Relaxed structures: Zn(0001) on SrMoO4(112) (scheelite structure)

The metal film is strained to fit the substrate, and the learned potential PET-MAD placed it. DFT then relaxed the substrate's upper half and the film's two nearest planes, with the rest of the film rigid.

The substrate's slab alone (12 Mo, 48 O and 12 Sr atoms), relaxed in r2SCAN+rVV10:
72
Lattice="0 7.0613 0 -15.2301 0 0 0 0 29.6968" pbc="T T F"
O -9.287 6.29 5.5
O -1.672 6.29 5.5
O -8.986 2.441 6.338
O -1.371 2.441 6.338
O -14.765 4.608 6.569
O -7.15 4.608 6.569
O -13.71 1.98 6.823
O -6.095 1.98 6.823
Sr -11.322 2.868 7.239
Sr -3.707 2.868 7.239
Mo -15.159 3.004 7.159
Mo -7.544 3.004 7.159
Mo -9.571 6.493 7.163
Mo -1.956 6.493 7.163
O -11.066 0.44 7.301
O -3.451 0.44 7.301
Sr -13.449 6.58 7.258
Sr -5.834 6.58 7.258
O -10.024 4.9 7.852
O -2.409 4.9 7.852
O -8.104 0.089 7.988
O -0.489 0.089 7.988
O -12.916 4.401 8.649
O -5.301 4.401 8.649
O -7.912 3.024 8.913
O -0.297 3.024 8.913
O -12.864 0.282 9.538
O -5.249 0.282 9.538
O -11.057 2.499 9.691
O -3.442 2.499 9.691
O -9.989 6.943 10.152
O -2.374 6.943 10.152
Mo -11.423 0.902 10.372
Sr -7.615 0.902 10.372
Mo -3.808 0.902 10.372
Sr 0 0.902 10.372
Mo -13.326 4.433 10.372
Sr -9.519 4.433 10.372
Mo -5.711 4.433 10.372
Sr -1.904 4.433 10.372
O -14.746 5.461 10.598
O -7.131 5.461 10.598
O -13.69 2.84 11.068
O -6.075 2.84 11.068
O -11.883 5.052 11.204
O -4.268 5.052 11.204
O -9.222 2.312 11.831
O -1.607 2.312 11.831
O -11.832 0.934 12.095
O -4.216 0.934 12.095
O -9.023 5.247 12.756
O -1.408 5.247 12.755
O -14.722 0.436 12.895
O -7.106 0.436 12.895
Sr -13.424 2.469 13.512
Sr -5.809 2.469 13.512
O -13.679 4.898 13.453
O -6.064 4.898 13.453
Sr -11.295 5.816 13.484
Sr -3.68 5.816 13.484
Mo -9.588 2.331 13.586
Mo -1.973 2.331 13.586
Mo -15.174 5.904 13.585
Mo -7.559 5.904 13.585
O -11.037 3.356 13.923
O -3.421 3.356 13.923
O -9.982 0.728 14.176
O -2.367 0.728 14.176
O -8.147 2.893 14.406
O -0.532 2.893 14.406
O -7.85 6.108 15.246
O -0.235 6.108 15.246

The strained film alone (68 Zn atoms), relaxed in r2SCAN+rVV10:
68
Lattice="0 7.0613 0 -15.2301 0 0 0 0 29.6968" pbc="T T F"
Zn -15.188 0.016 17.614
Zn -2.646 0.431 17.614
Zn -5.334 0.847 17.614
Zn -8.021 1.262 17.614
Zn -10.709 1.678 17.614
Zn -13.397 2.093 17.614
Zn -0.854 2.508 17.614
Zn -3.542 2.924 17.614
Zn -6.229 3.339 17.614
Zn -8.917 3.754 17.614
Zn -11.605 4.17 17.614
Zn -14.293 4.585 17.614
Zn -1.75 5 17.614
Zn -4.438 5.416 17.614
Zn -7.125 5.831 17.614
Zn -9.813 6.247 17.614
Zn -12.501 6.662 17.614
Zn -10.999 0.153 19.912
Zn -13.687 0.569 19.912
Zn -1.145 0.984 19.912
Zn -3.832 1.4 19.912
Zn -6.52 1.815 19.912
Zn -9.208 2.23 19.912
Zn -11.895 2.646 19.912
Zn -14.583 3.061 19.912
Zn -2.04 3.476 19.912
Zn -4.728 3.892 19.912
Zn -7.416 4.307 19.912
Zn -10.103 4.723 19.912
Zn -12.791 5.138 19.912
Zn -0.249 5.553 19.912
Zn -2.936 5.969 19.912
Zn -5.624 6.384 19.912
Zn -8.312 6.799 19.912
Zn -15.181 0.015 22.147
Zn -2.638 0.431 22.147
Zn -5.326 0.846 22.147
Zn -8.014 1.262 22.147
Zn -10.701 1.677 22.147
Zn -13.389 2.092 22.147
Zn -0.847 2.508 22.147
Zn -3.534 2.923 22.147
Zn -6.222 3.338 22.147
Zn -8.91 3.754 22.147
Zn -11.597 4.169 22.147
Zn -14.285 4.584 22.147
Zn -1.742 5 22.147
Zn -4.43 5.415 22.147
Zn -7.118 5.83 22.147
Zn -9.806 6.246 22.147
Zn -12.493 6.661 22.147
Zn -11 0.154 24.518
Zn -13.688 0.569 24.518
Zn -1.145 0.985 24.518
Zn -3.833 1.4 24.518
Zn -6.521 1.815 24.518
Zn -9.208 2.231 24.518
Zn -11.896 2.646 24.518
Zn -14.584 3.061 24.518
Zn -2.041 3.477 24.518
Zn -4.729 3.892 24.518
Zn -7.416 4.308 24.518
Zn -10.104 4.723 24.518
Zn -12.792 5.138 24.518
Zn -0.249 5.554 24.518
Zn -2.937 5.969 24.518
Zn -5.625 6.384 24.518
Zn -8.312 6.8 24.518
